Relaxed structures from a DFT study of Fe on W's site at the top of the slip by 1/2[1-11] on (110) in W (Im-3m)

They can include metastable forms and reference structures, such as a clean host or a free molecule. Learned potentials proposed many of the starting structures, and made any amorphous part.

A guest at one site (FeW119, net moment 3 μB), relaxed in r2SCAN with the slip held:
120
Lattice="7.3183 -5.1748 0 1.8296 10.3497 0 0.4574 -1.2937 22.5901" pbc="T T T"
W 5.501 -3.891 1.047
W 1.817 -1.284 1.048
W 4.574 -1.295 1.031
W 7.318 -1.297 1.034
W 0.912 1.289 1.04
W 3.657 1.292 1.034
W 6.402 1.293 1.033
W 2.745 3.882 1.033
W 5.491 3.883 1.034
W 8.236 3.886 1.04
W 1.83 6.472 1.034
W 4.574 6.469 1.031
Fe 7.318 -5.176 3.27
W 3.659 -2.587 3.271
W 6.407 -2.599 3.271
W 2.736 -0.002 3.27
W 5.492 0.004 3.271
W 8.233 0 3.272
W 1.818 2.569 3.271
W 4.574 2.588 3.272
W 7.33 2.606 3.271
W 3.656 5.17 3.271
W 6.413 5.177 3.271
W 2.741 7.774 3.271
W 5.501 -3.89 5.491
W 1.817 -1.285 5.491
W 4.574 -1.295 5.507
W 7.318 -1.297 5.505
W 0.911 1.288 5.497
W 3.656 1.292 5.505
W 6.403 1.293 5.505
W 2.745 3.882 5.506
W 5.491 3.883 5.505
W 8.237 3.886 5.498
W 1.83 6.472 5.505
W 4.574 6.469 5.507
W 7.319 -5.175 7.736
W 3.659 -2.587 7.73
W 6.403 -2.588 7.74
W 2.744 -0.001 7.74
W 5.489 -0.001 7.739
W 8.233 0 7.738
W 1.83 2.586 7.738
W 4.574 2.587 7.737
W 7.318 2.588 7.738
W 3.659 5.176 7.739
W 6.403 5.176 7.74
W 2.745 7.763 7.74
W 5.488 -3.881 9.981
W 1.83 -1.294 9.981
W 4.574 -1.294 9.982
W 7.319 -1.295 9.982
W 0.914 1.293 9.98
W 3.659 1.294 9.982
W 6.404 1.295 9.98
W 2.743 3.88 9.98
W 5.489 3.881 9.982
W 8.234 3.882 9.98
W 1.829 6.47 9.983
W 4.574 6.468 9.982
W 6.861 -3.88 12.42
W 3.201 -1.293 12.421
W 5.945 -1.294 12.418
W 2.286 1.294 12.42
W 5.032 1.294 12.419
W 7.776 1.292 12.419
W 1.372 3.881 12.419
W 4.116 3.88 12.419
W 6.861 3.881 12.42
W 3.202 6.47 12.421
W 5.946 6.468 12.421
W 2.287 9.056 12.419
W 5.031 -2.588 14.664
W 7.775 -2.587 14.663
W 1.372 0 14.664
W 4.117 0 14.663
W 6.861 0 14.663
W 3.202 2.588 14.664
W 5.946 2.587 14.664
W 8.691 2.587 14.663
W 2.287 5.175 14.663
W 5.031 5.175 14.664
W 7.776 5.174 14.663
W 4.117 7.762 14.663
W 6.861 -3.881 16.9
W 3.201 -1.293 16.9
W 5.946 -1.294 16.9
W 2.287 1.294 16.899
W 5.031 1.294 16.901
W 7.776 1.293 16.899
W 1.372 3.881 16.901
W 4.116 3.881 16.9
W 6.861 3.881 16.9
W 3.202 6.469 16.9
W 5.946 6.468 16.899
W 2.287 9.056 16.9
W 5.032 -2.587 19.141
W 7.776 -2.588 19.14
W 1.372 -0.001 19.142
W 4.116 0 19.14
W 6.861 0.001 19.142
W 3.202 2.587 19.142
W 5.947 2.587 19.14
W 8.691 2.588 19.142
W 2.287 5.175 19.141
W 5.031 5.175 19.141
W 7.775 5.175 19.142
W 4.117 7.761 19.141
W 6.861 -3.882 21.384
W 3.202 -1.294 21.384
W 5.946 -1.294 21.384
W 2.287 1.293 21.385
W 5.031 1.294 21.387
W 7.776 1.294 21.385
W 1.372 3.881 21.387
W 4.117 3.882 21.384
W 6.861 3.881 21.385
W 3.202 6.469 21.384
W 5.946 6.468 21.393
W 2.287 9.056 21.387

A guest at one site (FeW119, net moment 2.8 μB), relaxed in r2SCAN with the slip held:
120
Lattice="7.3183 -5.1748 0 1.8296 10.3497 0 0.4574 -1.2937 22.5901" pbc="T T T"
W 5.489 -3.881 1.031
W 1.829 -1.294 1.031
W 4.574 -1.294 1.03
W 7.319 -1.294 1.031
W 0.915 1.294 1.031
W 3.659 1.293 1.031
W 6.403 1.294 1.032
W 2.745 3.881 1.03
W 5.489 3.881 1.032
W 8.233 3.881 1.03
W 1.83 6.468 1.032
W 4.574 6.469 1.032
W 7.319 -5.175 3.277
W 3.659 -2.587 3.276
W 6.402 -2.586 3.275
W 2.746 -0.001 3.275
W 5.489 0 3.276
W 8.234 0 3.276
W 1.829 2.587 3.277
W 4.573 2.588 3.276
W 7.318 2.588 3.277
W 3.659 5.174 3.277
W 6.404 5.174 3.276
W 2.743 7.763 3.276
W 5.486 -3.879 5.517
W 1.831 -1.296 5.517
W 4.574 -1.294 5.524
W 7.317 -1.292 5.517
W 0.915 1.294 5.514
W 3.661 1.292 5.517
W 6.404 1.295 5.516
W 2.744 3.881 5.518
W 5.489 3.881 5.519
W 8.233 3.881 5.518
W 1.829 6.469 5.52
W 4.573 6.468 5.516
W 7.316 -5.173 7.755
W 3.661 -2.588 7.755
W 6.421 -2.6 7.757
W 2.727 0.013 7.757
W 5.489 0.001 7.756
W 8.232 -0.002 7.754
W 1.832 2.586 7.755
W 4.575 2.584 7.753
W 7.318 2.586 7.755
W 3.66 5.177 7.754
W 6.402 5.177 7.753
W 2.745 7.764 7.754
W 5.516 -3.876 9.999
W 1.827 -1.268 9.986
W 4.574 -1.292 9.972
W 7.321 -1.323 9.988
Fe 0.916 1.295 9.952
W 3.631 1.288 9.999
W 6.419 1.291 10
W 2.724 3.854 9.986
W 5.488 3.881 9.988
W 8.254 3.91 9.988
W 1.83 6.468 9.997
W 4.559 6.473 10
W 6.871 -3.871 12.354
W 3.197 -1.285 12.405
W 5.952 -1.302 12.409
W 2.274 1.283 12.353
W 5.029 1.294 12.421
W 7.773 1.292 12.435
W 1.378 3.9 12.428
W 4.116 3.882 12.416
W 6.861 3.879 12.417
W 3.206 6.471 12.433
W 5.949 6.467 12.422
W 2.28 9.038 12.428
W 5.036 -2.591 14.647
W 7.777 -2.593 14.643
W 1.372 0.005 14.642
W 4.111 0.004 14.647
W 6.859 -0.001 14.663
W 3.198 2.588 14.653
W 5.943 2.589 14.66
W 8.689 2.588 14.666
W 2.29 5.174 14.666
W 5.034 5.174 14.66
W 7.78 5.174 14.653
W 4.118 7.764 14.664
W 6.862 -3.88 16.888
W 3.203 -1.293 16.889
W 5.945 -1.294 16.889
W 2.286 1.293 16.888
W 5.03 1.294 16.893
W 7.774 1.293 16.895
W 1.372 3.88 16.893
W 4.116 3.88 16.893
W 6.861 3.883 16.893
W 3.203 6.469 16.896
W 5.948 6.468 16.893
W 2.288 9.057 16.894
W 5.032 -2.587 19.134
W 7.775 -2.589 19.133
W 1.373 0.001 19.133
W 4.116 0 19.134
W 6.861 -0.001 19.134
W 3.201 2.588 19.133
W 5.946 2.587 19.134
W 8.69 2.588 19.135
W 2.286 5.174 19.135
W 5.032 5.175 19.134
W 7.776 5.175 19.134
W 4.117 7.763 19.135
W 6.861 -3.881 21.379
W 3.202 -1.293 21.379
W 5.946 -1.294 21.379
W 2.287 1.294 21.38
W 5.032 1.293 21.379
W 7.776 1.293 21.38
W 1.372 3.881 21.379
W 4.116 3.881 21.38
W 6.86 3.881 21.38
W 3.202 6.469 21.379
W 5.946 6.468 21.379
W 2.287 9.056 21.38

A guest at one site (FeW119, net moment 2.7 μB), relaxed in r2SCAN with the slip held:
120
Lattice="7.3183 -5.1748 0 1.8296 10.3497 0 0.4574 -1.2937 22.5901" pbc="T T T"
W 5.488 -3.881 1.034
W 1.83 -1.294 1.034
W 4.574 -1.294 1.033
W 7.318 -1.294 1.032
W 0.914 1.293 1.034
W 3.659 1.294 1.033
W 6.403 1.294 1.033
W 2.744 3.881 1.033
W 5.489 3.881 1.033
W 8.234 3.882 1.034
W 1.829 6.469 1.033
W 4.574 6.468 1.033
W 7.318 -5.175 3.28
W 3.659 -2.588 3.284
W 6.403 -2.587 3.276
W 2.744 0 3.276
W 5.489 0 3.276
W 8.233 0 3.278
W 1.829 2.587 3.276
W 4.574 2.588 3.278
W 7.318 2.588 3.276
W 3.659 5.175 3.276
W 6.404 5.175 3.276
W 2.745 7.762 3.276
W 5.501 -3.891 5.53
W 1.818 -1.285 5.53
W 4.574 -1.294 5.516
W 7.317 -1.297 5.515
W 0.911 1.288 5.526
W 3.657 1.292 5.516
W 6.403 1.293 5.515
W 2.745 3.881 5.515
W 5.491 3.883 5.516
W 8.238 3.887 5.526
W 1.83 6.471 5.515
W 4.574 6.469 5.516
Fe 7.317 -5.176 7.738
W 3.659 -2.588 7.742
W 6.407 -2.597 7.745
W 5.493 0.003 7.746
W 8.233 0 7.747
W 1.817 2.571 7.742
W 4.574 2.588 7.747
W 7.33 2.604 7.742
W 3.655 5.172 7.746
W 2.742 7.773 7.744
W 2.733 0 7.75
W 6.416 5.175 7.751
W 5.499 -3.894 9.955
W 1.82 -1.281 9.956
W 4.568 -1.291 9.987
W 7.32 -1.298 9.986
W 0.899 1.296 9.969
W 3.657 1.296 9.981
W 6.405 1.294 9.984
W 2.743 3.881 9.985
W 5.49 3.879 9.982
W 8.249 3.879 9.969
W 1.828 6.473 9.984
W 4.58 6.465 9.987
W 6.866 -3.876 12.403
W 3.198 -1.297 12.408
W 5.948 -1.29 12.421
W 2.288 1.287 12.412
W 5.031 1.293 12.42
W 7.775 1.294 12.418
W 1.373 3.88 12.419
W 4.117 3.882 12.421
W 6.86 3.887 12.413
W 3.2 6.465 12.421
W 5.95 6.472 12.407
W 2.281 9.051 12.403
W 5.031 -2.588 14.657
W 7.777 -2.589 14.659
W 1.372 -0.001 14.654
W 4.116 0 14.66
W 6.862 0 14.662
W 3.201 2.587 14.66
W 5.947 2.588 14.66
W 8.69 2.589 14.66
W 2.286 5.175 14.662
W 5.031 5.175 14.66
W 7.776 5.176 14.654
W 4.116 7.762 14.656
W 6.861 -3.881 16.894
W 3.201 -1.294 16.894
W 5.946 -1.294 16.895
W 2.287 1.293 16.895
W 5.031 1.294 16.895
W 7.776 1.294 16.896
W 1.372 3.881 16.896
W 4.117 3.881 16.895
W 6.861 3.882 16.895
W 3.202 6.469 16.896
W 5.946 6.469 16.894
W 2.287 9.056 16.893
W 5.031 -2.588 19.136
W 7.775 -2.588 19.136
W 1.372 0 19.136
W 4.116 0 19.136
W 6.861 0 19.137
W 3.202 2.587 19.137
W 5.946 2.588 19.137
W 8.691 2.588 19.137
W 2.288 5.175 19.137
W 5.032 5.175 19.137
W 7.776 5.175 19.135
W 4.117 7.762 19.136
W 6.861 -3.881 21.382
W 3.201 -1.293 21.382
W 5.946 -1.294 21.382
W 2.287 1.294 21.382
W 5.031 1.294 21.383
W 7.776 1.294 21.382
W 1.372 3.881 21.383
W 4.117 3.881 21.382
W 6.861 3.881 21.382
W 3.202 6.469 21.382
W 5.946 6.468 21.381
W 2.287 9.056 21.382

A guest at one site (FeW119, net moment 2.9 μB), relaxed in r2SCAN with the slip held:
120
Lattice="7.3183 -5.1748 0 1.8296 10.3497 0 0.4574 -1.2937 22.5901" pbc="T T T"
W 5.489 -3.881 1.033
W 1.83 -1.293 1.033
W 4.574 -1.294 1.041
W 7.318 -1.294 1.033
W 0.915 1.294 1.035
W 3.659 1.293 1.033
W 6.403 1.293 1.032
W 2.744 3.881 1.034
W 5.489 3.881 1.035
W 8.233 3.882 1.034
W 1.83 6.468 1.035
W 4.574 6.469 1.032
W 7.321 -5.17 3.283
W 3.659 -2.586 3.274
W 6.416 -2.597 3.288
W 2.732 0.009 3.288
W 5.489 -0.001 3.274
W 8.233 -0.003 3.275
W 1.826 2.582 3.282
W 4.572 2.586 3.276
W 7.317 2.586 3.276
W 3.66 5.176 3.276
W 6.406 5.177 3.276
W 2.745 7.765 3.276
W 5.499 -3.88 5.511
W 1.826 -1.282 5.51
W 4.574 -1.294 5.509
W 7.322 -1.307 5.51
Fe 0.915 1.295 5.505
W 3.648 1.292 5.51
W 6.407 1.297 5.509
W 2.733 3.865 5.508
W 5.489 3.881 5.511
W 8.244 3.898 5.508
W 1.83 6.468 5.511
W 4.571 6.465 5.51
W 7.326 -5.168 7.73
W 3.661 -2.588 7.742
W 6.417 -2.598 7.723
W 2.73 0.01 7.723
W 5.487 0 7.742
W 8.234 -0.003 7.739
W 1.822 2.58 7.729
W 4.571 2.586 7.738
W 7.319 2.587 7.741
W 3.658 5.175 7.741
W 6.407 5.177 7.738
W 2.743 7.766 7.739
W 5.492 -3.886 9.982
W 1.834 -1.293 9.98
W 4.575 -1.293 9.968
W 7.314 -1.295 9.98
W 0.915 1.293 9.977
W 3.656 1.298 9.982
W 6.403 1.295 9.982
W 2.746 3.88 9.983
W 5.488 3.881 9.978
W 8.231 3.881 9.983
W 1.83 6.468 9.98
W 4.574 6.468 9.983
W 6.86 -3.881 12.417
W 3.203 -1.294 12.416
W 5.946 -1.294 12.417
W 2.287 1.294 12.417
W 5.032 1.293 12.418
W 7.777 1.293 12.419
W 1.372 3.88 12.42
W 4.116 3.881 12.417
W 6.862 3.881 12.417
W 3.201 6.469 12.419
W 5.945 6.469 12.42
W 2.288 9.057 12.421
W 5.032 -2.587 14.662
W 7.775 -2.588 14.662
W 1.373 0 14.661
W 4.116 0 14.662
W 6.861 0 14.662
W 3.202 2.587 14.662
W 5.946 2.588 14.661
W 8.69 2.588 14.662
W 2.287 5.175 14.662
W 5.031 5.174 14.661
W 7.775 5.175 14.662
W 4.117 7.762 14.663
W 6.861 -3.882 16.897
W 3.202 -1.294 16.897
W 5.946 -1.293 16.898
W 2.287 1.294 16.898
W 5.032 1.293 16.897
W 7.776 1.294 16.898
W 1.372 3.881 16.898
W 4.117 3.881 16.898
W 6.86 3.881 16.898
W 3.202 6.468 16.898
W 5.946 6.469 16.898
W 2.287 9.056 16.898
W 5.031 -2.588 19.138
W 7.776 -2.587 19.139
W 1.372 0 19.139
W 4.116 0 19.139
W 6.861 0 19.14
W 3.202 2.587 19.138
W 5.946 2.587 19.14
W 8.69 2.587 19.138
W 2.287 5.175 19.14
W 5.031 5.175 19.14
W 7.776 5.175 19.139
W 4.117 7.762 19.14
W 6.86 -3.881 21.385
W 3.203 -1.294 21.384
W 5.946 -1.294 21.384
W 2.287 1.293 21.385
W 5.031 1.294 21.383
W 7.776 1.294 21.384
W 1.372 3.881 21.383
W 4.117 3.881 21.384
W 6.861 3.881 21.383
W 3.201 6.469 21.384
W 5.946 6.469 21.384
W 2.287 9.056 21.384

A guest at one site (FeW119, net moment 3 μB), relaxed in r2SCAN with the slip held:
120
Lattice="7.3183 -5.1748 0 1.8296 10.3497 0 0.4574 -1.2937 22.5901" pbc="T T T"
W 5.498 -3.88 1.029
W 1.826 -1.283 1.028
W 4.574 -1.294 1.028
W 7.322 -1.305 1.028
Fe 0.915 1.295 1.027
W 3.649 1.292 1.028
W 6.406 1.298 1.028
W 2.732 3.863 1.028
W 5.489 3.881 1.028
W 8.246 3.9 1.028
W 1.829 6.468 1.029
W 4.571 6.465 1.029
W 7.322 -5.169 3.259
W 3.659 -2.586 3.268
W 6.416 -2.597 3.253
W 2.732 0.009 3.253
W 5.489 -0.001 3.268
W 8.233 -0.003 3.266
W 1.827 2.582 3.259
W 4.572 2.586 3.266
W 7.317 2.586 3.266
W 3.66 5.176 3.266
W 6.406 5.177 3.266
W 2.745 7.766 3.266
W 5.488 -3.881 5.505
W 1.83 -1.293 5.505
W 4.574 -1.294 5.497
W 7.318 -1.294 5.505
W 0.915 1.294 5.503
W 3.659 1.293 5.505
W 6.403 1.293 5.506
W 2.745 3.88 5.504
W 5.489 3.881 5.503
W 8.233 3.882 5.504
W 1.83 6.468 5.503
W 4.575 6.469 5.505
W 7.319 -5.174 7.739
W 3.659 -2.587 7.74
W 6.403 -2.587 7.739
W 2.745 0 7.739
W 5.489 0 7.74
W 8.233 -0.001 7.74
W 1.83 2.587 7.739
W 4.574 2.587 7.74
W 7.319 2.588 7.739
W 3.659 5.174 7.739
W 6.404 5.175 7.74
W 2.744 7.763 7.74
W 5.489 -3.881 9.984
W 1.829 -1.294 9.983
W 4.574 -1.293 9.984
W 7.319 -1.294 9.983
W 0.915 1.293 9.983
W 3.659 1.293 9.983
W 6.404 1.294 9.982
W 2.746 3.881 9.984
W 5.489 3.881 9.982
W 8.233 3.881 9.984
W 1.829 6.468 9.981
W 4.573 6.47 9.982
W 6.861 -3.881 12.422
W 3.202 -1.294 12.421
W 5.946 -1.293 12.423
W 2.287 1.294 12.422
W 5.032 1.294 12.421
W 7.776 1.293 12.422
W 1.372 3.882 12.422
W 4.116 3.881 12.422
W 6.86 3.881 12.422
W 3.202 6.468 12.421
W 5.946 6.467 12.422
W 2.287 9.056 12.422
W 5.031 -2.587 14.666
W 7.776 -2.588 14.666
W 1.372 0 14.666
W 4.116 0 14.666
W 6.861 0 14.666
W 3.202 2.587 14.665
W 5.946 2.587 14.667
W 8.691 2.587 14.665
W 2.287 5.175 14.667
W 5.031 5.175 14.667
W 7.776 5.175 14.666
W 4.117 7.762 14.666
W 6.86 -3.881 16.903
W 3.202 -1.294 16.903
W 5.946 -1.294 16.902
W 2.287 1.293 16.903
W 5.031 1.294 16.902
W 7.776 1.294 16.902
W 1.373 3.881 16.901
W 4.117 3.881 16.903
W 6.862 3.881 16.902
W 3.201 6.469 16.902
W 5.946 6.469 16.902
W 2.287 9.057 16.902
W 5.031 -2.587 19.15
W 7.775 -2.588 19.141
W 1.372 0 19.144
W 4.117 0 19.141
W 6.861 0 19.141
W 3.201 2.587 19.143
W 5.946 2.588 19.144
W 8.691 2.588 19.143
W 2.287 5.175 19.143
W 5.031 5.175 19.141
W 7.776 5.175 19.141
W 4.117 7.763 19.141
W 6.875 -3.891 21.399
W 3.188 -1.284 21.399
W 5.946 -1.295 21.382
W 2.284 1.288 21.391
W 5.029 1.292 21.385
W 7.774 1.293 21.384
W 1.372 3.878 21.385
W 4.117 3.882 21.384
W 6.863 3.883 21.385
W 3.202 6.472 21.385
W 5.947 6.469 21.383
W 2.29 9.061 21.392
